Relaxed structures from a DFT study of these cases:
- a 2-atom W cluster on Mo(110)
- a single W adatom on Mo(110)
- a 3-atom W cluster on Mo(110)
- a 4-atom W cluster on Mo(110)
- a 5-atom W cluster on Mo(110)
- a 6-atom W cluster on Mo(110)

They can include metastable forms and reference structures, such as a clean host or a free molecule. Learned potentials proposed many of the starting structures, and made any amorphous part.

A slab (Mo96W6), relaxed in r2SCAN+rVV10 with the first 48 atoms held:
102
Lattice="10.8887 -7.6995 0 7.2591 10.266 0 0 0 25.2" pbc="T T F"
Mo 7.259 -5.133 2
Mo 9.981 -5.133 2
Mo 3.63 -2.566 2
Mo 6.352 -2.566 2
Mo 9.074 -2.566 2
Mo 11.796 -2.566 2
Mo 0 0 2
Mo 2.722 0 2
Mo 5.444 0 2
Mo 8.166 0 2
Mo 10.889 0 2
Mo 13.611 0 2
Mo 1.815 2.566 2
Mo 4.537 2.566 2
Mo 7.259 2.566 2
Mo 9.981 2.566 2
Mo 12.704 2.566 2
Mo 15.426 2.566 2
Mo 3.63 5.133 2
Mo 6.352 5.133 2
Mo 9.074 5.133 2
Mo 11.796 5.133 2
Mo 5.444 7.7 2
Mo 8.166 7.7 2
Mo 9.074 -6.416 4.223
Mo 5.444 -3.85 4.223
Mo 8.166 -3.85 4.223
Mo 10.889 -3.85 4.223
Mo 1.815 -1.283 4.223
Mo 4.537 -1.283 4.223
Mo 7.259 -1.283 4.223
Mo 9.981 -1.283 4.223
Mo 12.704 -1.283 4.223
Mo 0.907 1.283 4.223
Mo 3.63 1.283 4.223
Mo 6.352 1.283 4.223
Mo 9.074 1.283 4.223
Mo 11.796 1.283 4.223
Mo 14.518 1.283 4.223
Mo 2.722 3.85 4.223
Mo 5.444 3.85 4.223
Mo 8.166 3.85 4.223
Mo 10.889 3.85 4.223
Mo 13.611 3.85 4.223
Mo 4.537 6.416 4.223
Mo 7.259 6.416 4.223
Mo 9.981 6.416 4.223
Mo 6.352 8.983 4.223
Mo 10.894 -7.681 6.424
Mo 3.637 -2.554 6.45
Mo 9.071 -2.57 6.448
Mo 10.89 0.001 6.448
Mo 7.258 2.545 6.443
Mo 15.413 2.563 6.442
Mo 6.34 5.113 6.423
Mo 9.081 5.13 6.449
Mo 5.422 7.667 6.4
Mo 8.179 7.712 6.411
Mo 9.984 -5.119 6.452
Mo 12.702 -5.111 6.455
Mo 6.355 -2.567 6.452
Mo 11.793 -2.563 6.452
Mo 14.5 -2.575 6.457
Mo 2.729 0.017 6.456
Mo 5.452 -0.009 6.465
Mo 8.169 -0.007 6.451
Mo 13.604 -0.009 6.465
Mo 4.532 2.556 6.456
Mo 9.986 2.561 6.456
Mo 12.707 2.567 6.461
Mo 11.805 5.141 6.463
Mo 14.517 5.127 6.457
Mo 8.155 -3.853 8.586
Mo 10.862 -3.853 8.611
Mo 13.582 -3.84 8.589
Mo 4.55 -1.313 8.598
Mo 7.273 -1.285 8.6
Mo 9.97 -1.285 8.577
Mo 12.702 -1.266 8.607
Mo 1.853 -1.202 8.633
Mo 3.646 1.29 8.577
Mo 6.389 1.278 8.599
Mo 9.108 1.277 8.607
Mo 11.797 1.283 8.599
Mo 17.202 1.297 8.555
Mo 5.426 3.832 8.575
Mo 13.615 3.836 8.612
Mo 7.26 6.425 8.597
Mo 12.704 6.402 8.609
Mo 9.095 -6.384 8.674
Mo 11.781 -6.411 8.652
Mo 15.38 -1.29 8.684
Mo 14.503 1.274 8.663
Mo 8.189 3.79 8.678
Mo 10.895 3.845 8.668
Mo 10.001 6.412 8.688
W 17.898 2.465 10.541
W 8.94 5.124 10.679
W 6.412 5.152 10.674
W 8.167 7.714 10.701
W 5.704 7.737 10.815
W 7.163 6.456 12.574

A slab (Mo96W6), relaxed in r2SCAN+rVV10 with the first 48 atoms held:
102
Lattice="10.8887 -7.6995 0 7.2591 10.266 0 0 0 25.2" pbc="T T F"
Mo 7.259 -5.133 2
Mo 9.981 -5.133 2
Mo 3.63 -2.566 2
Mo 6.352 -2.566 2
Mo 9.074 -2.566 2
Mo 11.796 -2.566 2
Mo 0 0 2
Mo 2.722 0 2
Mo 5.444 0 2
Mo 8.166 0 2
Mo 10.889 0 2
Mo 13.611 0 2
Mo 1.815 2.566 2
Mo 4.537 2.566 2
Mo 7.259 2.566 2
Mo 9.981 2.566 2
Mo 12.704 2.566 2
Mo 15.426 2.566 2
Mo 3.63 5.133 2
Mo 6.352 5.133 2
Mo 9.074 5.133 2
Mo 11.796 5.133 2
Mo 5.444 7.7 2
Mo 8.166 7.7 2
Mo 9.074 -6.416 4.223
Mo 5.444 -3.85 4.223
Mo 8.166 -3.85 4.223
Mo 10.889 -3.85 4.223
Mo 1.815 -1.283 4.223
Mo 4.537 -1.283 4.223
Mo 7.259 -1.283 4.223
Mo 9.981 -1.283 4.223
Mo 12.704 -1.283 4.223
Mo 0.907 1.283 4.223
Mo 3.63 1.283 4.223
Mo 6.352 1.283 4.223
Mo 9.074 1.283 4.223
Mo 11.796 1.283 4.223
Mo 14.518 1.283 4.223
Mo 2.722 3.85 4.223
Mo 5.444 3.85 4.223
Mo 8.166 3.85 4.223
Mo 10.889 3.85 4.223
Mo 13.611 3.85 4.223
Mo 4.537 6.416 4.223
Mo 7.259 6.416 4.223
Mo 9.981 6.416 4.223
Mo 6.352 8.983 4.223
Mo 9.958 -5.149 6.442
Mo 6.337 -2.587 6.42
Mo 5.436 0.007 6.447
Mo 8.183 0.02 6.423
Mo 10.914 0.021 6.438
Mo 13.628 0.009 6.432
Mo 7.261 2.59 6.445
Mo 14.507 5.111 6.438
Mo 5.449 7.699 6.449
Mo 10.87 7.693 6.438
Mo 9.086 -2.576 6.456
Mo 11.797 -2.564 6.454
Mo 0.003 -0.001 6.456
Mo 2.716 -0.007 6.456
Mo 1.815 2.555 6.462
Mo 4.539 2.574 6.463
Mo 9.987 2.578 6.451
Mo 12.708 2.566 6.467
Mo 15.43 2.56 6.457
Mo 3.636 5.139 6.455
Mo 6.347 5.135 6.452
Mo 9.063 5.142 6.463
Mo 11.785 5.124 6.452
Mo 8.16 7.698 6.45
Mo 9.082 -6.409 8.599
Mo 1.805 -1.274 8.599
Mo 7.267 -1.298 8.576
Mo 12.679 -1.292 8.645
Mo 14.527 1.248 8.574
Mo 0.946 1.274 8.619
Mo 9.096 1.338 8.572
Mo 11.809 1.296 8.598
Mo 17.236 1.282 8.581
Mo 5.416 3.845 8.618
Mo 13.641 3.849 8.593
Mo 8.137 3.86 8.602
Mo 10.887 3.855 8.565
Mo 4.539 6.404 8.588
Mo 7.254 6.415 8.59
Mo 9.963 6.447 8.593
Mo 12.663 6.377 8.569
Mo 8.161 -3.888 8.68
Mo 10.931 -3.902 8.687
Mo 4.512 -1.272 8.701
Mo 10.01 -1.239 8.745
Mo 3.627 1.283 8.677
Mo 6.332 1.289 8.708
Mo 2.753 3.82 8.678
W 11.816 -2.635 10.554
W 8.121 -0.092 10.635
W 9.238 -2.662 10.73
W 6.413 -2.487 10.653
W 5.507 -0.068 10.681
W 7.702 -1.589 12.479

A slab (Mo96W6), relaxed in RPBE with the first 48 atoms held:
102
Lattice="10.9981 -7.7769 0 7.3321 10.3691 0 0 0 25.4533" pbc="T T F"
Mo 7.332 -5.185 2.02
Mo 10.081 -5.185 2.02
Mo 3.667 -2.592 2.02
Mo 6.416 -2.592 2.02
Mo 9.165 -2.592 2.02
Mo 11.915 -2.592 2.02
Mo 0 0 2.02
Mo 2.749 0 2.02
Mo 5.499 0 2.02
Mo 8.248 0 2.02
Mo 10.998 0 2.02
Mo 13.748 0 2.02
Mo 1.833 2.592 2.02
Mo 4.583 2.592 2.02
Mo 7.332 2.592 2.02
Mo 10.081 2.592 2.02
Mo 12.832 2.592 2.02
Mo 15.581 2.592 2.02
Mo 3.667 5.185 2.02
Mo 6.416 5.185 2.02
Mo 9.165 5.185 2.02
Mo 11.915 5.185 2.02
Mo 5.499 7.777 2.02
Mo 8.248 7.777 2.02
Mo 9.165 -6.481 4.265
Mo 5.499 -3.889 4.265
Mo 8.248 -3.889 4.265
Mo 10.998 -3.889 4.265
Mo 1.833 -1.296 4.265
Mo 4.583 -1.296 4.265
Mo 7.332 -1.296 4.265
Mo 10.081 -1.296 4.265
Mo 12.832 -1.296 4.265
Mo 0.916 1.296 4.265
Mo 3.667 1.296 4.265
Mo 6.416 1.296 4.265
Mo 9.165 1.296 4.265
Mo 11.915 1.296 4.265
Mo 14.664 1.296 4.265
Mo 2.749 3.889 4.265
Mo 5.499 3.889 4.265
Mo 8.248 3.889 4.265
Mo 10.998 3.889 4.265
Mo 13.748 3.889 4.265
Mo 4.583 6.48 4.265
Mo 7.332 6.48 4.265
Mo 10.081 6.48 4.265
Mo 6.416 9.073 4.265
Mo 7.339 -5.181 6.536
Mo 10.098 -5.171 6.514
Mo 3.669 -2.591 6.526
Mo 6.416 -2.59 6.522
Mo 9.161 -2.59 6.513
Mo 11.903 -2.588 6.526
Mo 14.643 -2.607 6.515
Mo 0.016 0.023 6.479
Mo 2.762 0.024 6.482
Mo 5.513 0.017 6.505
Mo 8.254 -0.001 6.512
Mo 10.993 0.001 6.511
Mo 13.734 -0.017 6.505
Mo 1.859 2.613 6.519
Mo 4.603 2.607 6.515
Mo 7.344 2.588 6.526
Mo 10.085 2.59 6.513
Mo 12.83 2.59 6.522
Mo 15.578 2.592 6.525
Mo 6.39 5.164 6.519
Mo 9.149 5.171 6.514
Mo 11.907 5.181 6.536
Mo 5.487 7.753 6.482
Mo 8.232 7.754 6.479
Mo 13.737 -3.875 8.641
Mo 5.51 3.875 8.641
Mo 5.54 -3.918 8.732
Mo 8.241 -3.893 8.69
Mo 10.964 -3.885 8.672
Mo 1.828 -1.29 8.699
Mo 7.331 -1.315 8.669
Mo 10.078 -1.282 8.665
Mo 12.817 -1.262 8.662
Mo 15.569 -1.281 8.709
Mo 3.678 1.281 8.708
Mo 6.43 1.262 8.662
Mo 9.168 1.282 8.665
Mo 11.916 1.315 8.669
Mo 8.283 3.885 8.672
Mo 11.006 3.893 8.691
Mo 13.706 3.918 8.732
Mo 6.421 9.066 8.699
Mo 11.914 -6.429 8.753
Mo 4.62 -1.309 8.781
Mo 14.627 1.309 8.78
Mo 16.483 3.882 8.798
Mo 7.332 6.429 8.753
Mo 10.096 6.487 8.798
W 2.704 -0.066 10.735
W 16.542 0.067 10.735
W 3.577 -2.484 10.77
W 15.669 2.484 10.77
W 8.226 7.861 10.786
W 7.354 10.284 10.786

A slab (Mo96W6), relaxed in PBEsol with the first 48 atoms held:
102
Lattice="10.8412 -7.6659 0 7.2275 10.2212 0 0 0 25.0901" pbc="T T F"
Mo 7.227 -5.111 1.991
Mo 9.938 -5.111 1.991
Mo 3.614 -2.555 1.991
Mo 6.324 -2.555 1.991
Mo 9.034 -2.555 1.991
Mo 11.745 -2.555 1.991
Mo 0 0 1.991
Mo 2.71 0 1.991
Mo 5.42 0 1.991
Mo 8.13 0 1.991
Mo 10.841 0 1.991
Mo 13.552 0 1.991
Mo 1.807 2.555 1.991
Mo 4.517 2.555 1.991
Mo 7.227 2.555 1.991
Mo 9.937 2.555 1.991
Mo 12.649 2.555 1.991
Mo 15.359 2.555 1.991
Mo 3.614 5.111 1.991
Mo 6.324 5.111 1.991
Mo 9.035 5.111 1.991
Mo 11.745 5.111 1.991
Mo 5.42 7.666 1.991
Mo 8.13 7.666 1.991
Mo 9.034 -6.388 4.205
Mo 5.42 -3.833 4.205
Mo 8.13 -3.833 4.205
Mo 10.841 -3.833 4.205
Mo 1.807 -1.277 4.205
Mo 4.517 -1.277 4.205
Mo 7.227 -1.278 4.205
Mo 9.938 -1.278 4.205
Mo 12.649 -1.277 4.205
Mo 0.903 1.277 4.205
Mo 3.614 1.277 4.205
Mo 6.324 1.277 4.205
Mo 9.034 1.277 4.205
Mo 11.745 1.277 4.205
Mo 14.455 1.277 4.205
Mo 2.71 3.833 4.205
Mo 5.42 3.833 4.205
Mo 8.13 3.833 4.205
Mo 10.841 3.833 4.205
Mo 13.552 3.833 4.205
Mo 4.517 6.388 4.205
Mo 7.227 6.388 4.205
Mo 9.938 6.388 4.205
Mo 6.324 8.944 4.205
Mo 7.232 -5.108 6.44
Mo 9.95 -5.099 6.421
Mo 3.617 -2.556 6.43
Mo 6.325 -2.556 6.426
Mo 9.03 -2.555 6.416
Mo 11.733 -2.551 6.43
Mo 14.437 -2.567 6.424
Mo 0.015 0.022 6.386
Mo 2.721 0.024 6.387
Mo 5.432 0.011 6.412
Mo 8.135 -0.002 6.415
Mo 10.837 0.002 6.415
Mo 13.54 -0.011 6.411
Mo 1.828 2.575 6.425
Mo 4.535 2.567 6.423
Mo 7.239 2.551 6.43
Mo 9.942 2.555 6.416
Mo 12.646 2.556 6.426
Mo 15.355 2.556 6.43
Mo 6.303 5.091 6.425
Mo 9.022 5.099 6.421
Mo 11.74 5.108 6.44
Mo 5.41 7.642 6.387
Mo 8.116 7.644 6.386
Mo 13.539 -3.817 8.525
Mo 7.232 -1.296 8.548
Mo 9.936 -1.263 8.542
Mo 12.63 -1.247 8.541
Mo 6.342 1.247 8.541
Mo 9.036 1.263 8.542
Mo 11.74 1.296 8.548
Mo 5.433 3.817 8.525
Mo 11.748 -6.327 8.626
Mo 5.462 -3.859 8.611
Mo 8.124 -3.833 8.572
Mo 10.807 -3.821 8.552
Mo 1.802 -1.272 8.559
Mo 4.558 -1.285 8.648
Mo 15.342 -1.27 8.582
Mo 3.63 1.27 8.581
Mo 14.415 1.285 8.648
Mo 8.165 3.821 8.552
Mo 10.848 3.833 8.572
Mo 13.51 3.859 8.611
Mo 7.225 6.327 8.626
Mo 6.329 8.938 8.559
Mo 16.249 3.837 8.665
Mo 9.951 6.385 8.665
W 3.522 -2.449 10.604
W 2.663 -0.058 10.571
W 15.45 2.449 10.603
W 5.468 7.724 10.571
W 8.108 7.745 10.626
W 7.25 10.142 10.626

A slab (Mo96W6), relaxed in RPBE with the first 48 atoms held:
102
Lattice="10.9981 -7.7769 0 7.3321 10.3691 0 0 0 25.4533" pbc="T T F"
Mo 7.332 -5.185 2.02
Mo 10.081 -5.185 2.02
Mo 3.667 -2.592 2.02
Mo 6.416 -2.592 2.02
Mo 9.165 -2.592 2.02
Mo 11.915 -2.592 2.02
Mo 0 0 2.02
Mo 2.749 0 2.02
Mo 5.499 0 2.02
Mo 8.248 0 2.02
Mo 10.998 0 2.02
Mo 13.748 0 2.02
Mo 1.833 2.592 2.02
Mo 4.583 2.592 2.02
Mo 7.332 2.592 2.02
Mo 10.081 2.592 2.02
Mo 12.832 2.592 2.02
Mo 15.581 2.592 2.02
Mo 3.667 5.185 2.02
Mo 6.416 5.185 2.02
Mo 9.165 5.185 2.02
Mo 11.915 5.185 2.02
Mo 5.499 7.777 2.02
Mo 8.248 7.777 2.02
Mo 9.165 -6.481 4.265
Mo 5.499 -3.889 4.265
Mo 8.248 -3.889 4.265
Mo 10.998 -3.889 4.265
Mo 1.833 -1.296 4.265
Mo 4.583 -1.296 4.265
Mo 7.332 -1.296 4.265
Mo 10.081 -1.296 4.265
Mo 12.832 -1.296 4.265
Mo 0.916 1.296 4.265
Mo 3.667 1.296 4.265
Mo 6.416 1.296 4.265
Mo 9.165 1.296 4.265
Mo 11.915 1.296 4.265
Mo 14.664 1.296 4.265
Mo 2.749 3.889 4.265
Mo 5.499 3.889 4.265
Mo 8.248 3.889 4.265
Mo 10.998 3.889 4.265
Mo 13.748 3.889 4.265
Mo 4.583 6.48 4.265
Mo 7.332 6.48 4.265
Mo 10.081 6.48 4.265
Mo 6.416 9.073 4.265
Mo 11.004 -7.757 6.49
Mo 10.084 -5.171 6.516
Mo 12.83 -5.162 6.519
Mo 3.673 -2.58 6.516
Mo 6.418 -2.594 6.518
Mo 9.162 -2.596 6.513
Mo 11.912 -2.588 6.517
Mo 14.646 -2.601 6.523
Mo 2.756 0.017 6.521
Mo 5.507 -0.009 6.53
Mo 8.252 -0.007 6.516
Mo 11 0.001 6.513
Mo 13.741 -0.009 6.53
Mo 4.578 2.582 6.52
Mo 7.331 2.571 6.508
Mo 10.086 2.588 6.521
Mo 12.835 2.593 6.527
Mo 15.568 2.588 6.509
Mo 6.403 5.164 6.489
Mo 9.172 5.183 6.516
Mo 11.923 5.193 6.529
Mo 14.663 5.177 6.522
Mo 5.477 7.742 6.466
Mo 8.261 7.791 6.476
Mo 17.374 1.311 8.637
Mo 11.899 -6.477 8.734
Mo 8.238 -3.892 8.665
Mo 10.972 -3.892 8.687
Mo 13.719 -3.88 8.666
Mo 4.595 -1.325 8.675
Mo 7.346 -1.298 8.677
Mo 10.071 -1.299 8.655
Mo 12.831 -1.279 8.685
Mo 1.872 -1.215 8.716
Mo 3.683 1.303 8.652
Mo 6.454 1.29 8.675
Mo 9.199 1.29 8.685
Mo 11.915 1.296 8.677
Mo 14.649 1.286 8.743
Mo 5.482 3.87 8.656
Mo 11.003 3.884 8.749
Mo 13.752 3.874 8.69
Mo 7.333 6.49 8.682
Mo 12.831 6.467 8.687
Mo 9.186 -6.448 8.754
Mo 15.536 -1.302 8.767
Mo 8.272 3.829 8.761
Mo 10.101 6.476 8.771
W 18.08 2.49 10.643
W 6.473 5.202 10.781
W 9.027 5.177 10.784
W 8.251 7.793 10.812
W 5.763 7.815 10.924
W 7.231 6.519 12.704

A slab (Mo96W6), relaxed in PBEsol with the first 48 atoms held:
102
Lattice="10.8412 -7.6659 0 7.2275 10.2212 0 0 0 25.0901" pbc="T T F"
Mo 7.227 -5.111 1.991
Mo 9.938 -5.111 1.991
Mo 3.614 -2.555 1.991
Mo 6.324 -2.555 1.991
Mo 9.034 -2.555 1.991
Mo 11.745 -2.555 1.991
Mo 0 0 1.991
Mo 2.71 0 1.991
Mo 5.42 0 1.991
Mo 8.13 0 1.991
Mo 10.841 0 1.991
Mo 13.552 0 1.991
Mo 1.807 2.555 1.991
Mo 4.517 2.555 1.991
Mo 7.227 2.555 1.991
Mo 9.937 2.555 1.991
Mo 12.649 2.555 1.991
Mo 15.359 2.555 1.991
Mo 3.614 5.111 1.991
Mo 6.324 5.111 1.991
Mo 9.035 5.111 1.991
Mo 11.745 5.111 1.991
Mo 5.42 7.666 1.991
Mo 8.13 7.666 1.991
Mo 9.034 -6.388 4.205
Mo 5.42 -3.833 4.205
Mo 8.13 -3.833 4.205
Mo 10.841 -3.833 4.205
Mo 1.807 -1.277 4.205
Mo 4.517 -1.277 4.205
Mo 7.227 -1.278 4.205
Mo 9.938 -1.278 4.205
Mo 12.649 -1.277 4.205
Mo 0.903 1.277 4.205
Mo 3.614 1.277 4.205
Mo 6.324 1.277 4.205
Mo 9.034 1.277 4.205
Mo 11.745 1.277 4.205
Mo 14.455 1.277 4.205
Mo 2.71 3.833 4.205
Mo 5.42 3.833 4.205
Mo 8.13 3.833 4.205
Mo 10.841 3.833 4.205
Mo 13.552 3.833 4.205
Mo 4.517 6.388 4.205
Mo 7.227 6.388 4.205
Mo 9.938 6.388 4.205
Mo 6.324 8.944 4.205
Mo 10.847 -7.647 6.395
Mo 9.939 -5.097 6.42
Mo 12.646 -5.09 6.425
Mo 6.326 -2.558 6.422
Mo 9.031 -2.559 6.417
Mo 11.742 -2.551 6.423
Mo 14.438 -2.563 6.429
Mo 3.618 -2.545 6.423
Mo 2.718 0.017 6.424
Mo 5.429 -0.008 6.434
Mo 8.135 -0.006 6.42
Mo 10.844 0.002 6.417
Mo 13.545 -0.007 6.433
Mo 4.513 2.546 6.424
Mo 7.229 2.538 6.413
Mo 9.943 2.552 6.424
Mo 12.652 2.556 6.431
Mo 15.346 2.552 6.413
Mo 6.311 5.092 6.388
Mo 9.04 5.109 6.422
Mo 11.752 5.117 6.432
Mo 14.454 5.103 6.426
Mo 5.399 7.632 6.372
Mo 8.147 7.682 6.379
Mo 8.122 -3.834 8.544
Mo 13.521 -3.825 8.545
Mo 9.929 -1.28 8.532
Mo 3.632 1.285 8.532
Mo 17.126 1.29 8.504
Mo 5.404 3.811 8.532
Mo 9.053 -6.354 8.629
Mo 11.731 -6.381 8.612
Mo 10.816 -3.836 8.564
Mo 4.53 -1.302 8.554
Mo 7.24 -1.279 8.553
Mo 12.645 -1.263 8.566
Mo 15.307 -1.28 8.641
Mo 1.847 -1.192 8.596
Mo 6.363 1.27 8.553
Mo 9.065 1.27 8.562
Mo 11.744 1.278 8.554
Mo 14.439 1.268 8.622
Mo 8.155 3.774 8.634
Mo 10.843 3.829 8.625
Mo 13.556 3.822 8.565
Mo 7.226 6.395 8.551
Mo 9.963 6.385 8.645
Mo 12.652 6.376 8.565
W 17.821 2.454 10.49
W 6.349 5.107 10.61
W 8.891 5.122 10.626
W 8.147 7.702 10.646
W 5.671 7.697 10.754
W 7.115 6.421 12.495
